Relaxed structures: Fm-3m Co2MnSi(110) on Fd-3m Ge(110)

1 cell of Co2MnSi(110) on 1 of Ge(110), with [1-10] along [1-10]; the film is strained by +1.5% and +1.5% in the plane and −1.7% along its normal. The learned potential PET-MAD placed the film on the substrate, for up to three pairs of terminations. DFT then relaxed up to 6 Å on each side of the interface, with the rest of the substrate held and the rest of the film rigid, and the same atoms of each slab alone.

The interface (12 Co, 22 Ge, 2 H, 6 Mn and 6 Si atoms), relaxed in r2SCAN+rVV10:
48
Lattice="4.0008 0 0 0 5.658 0 0 0 46.08" pbc="T T F"
H 0.011 1.942 6.595
H 2.002 5.136 6.592
Ge 0.004 2.852 7.837
Ge 2.004 4.229 7.837
Ge 2.004 0.001 9.809
Ge 0.004 1.418 9.808
Ge 0.002 2.829 11.811
Ge 2.003 4.246 11.811
Ge 2 0 13.812
Ge 0 1.415 13.812
Ge 0 2.829 15.812
Ge 2 4.244 15.812
Ge 2 0 17.812
Ge 0 1.415 17.812
Ge 0 2.829 19.813
Ge 2 4.244 19.813
Ge 2 0 21.813
Ge 0 1.415 21.813
Ge 0.012 2.83 23.811
Ge 2.012 4.238 23.813
Ge 0.022 1.401 25.799
Ge 2.022 5.639 25.82
Ge 2.039 4.275 27.852
Ge 0.05 2.508 27.968
Co 0.067 4.206 29.725
Mn 2.058 2.632 29.772
Co 0.061 1.274 29.908
Si 2.061 5.638 29.941
Co 2.063 1.316 31.83
Si 0.065 2.73 31.767
Co 2.064 4.117 31.761
Mn 0.064 5.513 31.795
Co 0.069 1.304 33.738
Mn 2.072 2.72 33.75
Co 0.071 4.109 33.742
Si 2.071 5.541 33.748
Co 2.084 1.299 35.696
Si 0.084 2.714 35.696
Co 2.084 4.128 35.696
Mn 0.084 5.543 35.696
Co 0.084 1.299 37.633
Mn 2.084 2.714 37.633
Co 0.084 4.128 37.633
Si 2.084 5.543 37.633
Co 2.084 1.299 39.57
Si 0.084 2.714 39.57
Co 2.084 4.128 39.57
Mn 0.084 5.543 39.57

The strained slab of Fm-3m Co2MnSi(110) alone (12 Co, 6 Mn and 6 Si atoms), relaxed in r2SCAN+rVV10:
24
Lattice="4.0008 0 0 0 5.658 0 0 0 23.04" pbc="T T F"
Co 0.43 1.462 6.649
Mn 2.431 2.955 6.567
Co 0.43 4.449 6.649
Si 2.431 0.126 6.722
Si 0.43 2.955 8.535
Mn 0.43 0.126 8.604
Co 2.431 1.552 8.599
Co 2.431 4.359 8.599
Si 2.431 0.126 10.534
Co 0.43 1.556 10.537
Mn 2.431 2.955 10.544
Co 0.43 4.354 10.537
Mn 0.43 0.126 12.489
Co 2.431 1.541 12.489
Si 0.43 2.955 12.489
Co 2.431 4.37 12.489
Si 2.431 0.126 14.426
Co 0.43 1.541 14.426
Mn 2.431 2.955 14.426
Co 0.43 4.37 14.426
Mn 0.43 0.126 16.363
Co 2.431 1.541 16.363
Si 0.43 2.955 16.363
Co 2.431 4.37 16.363
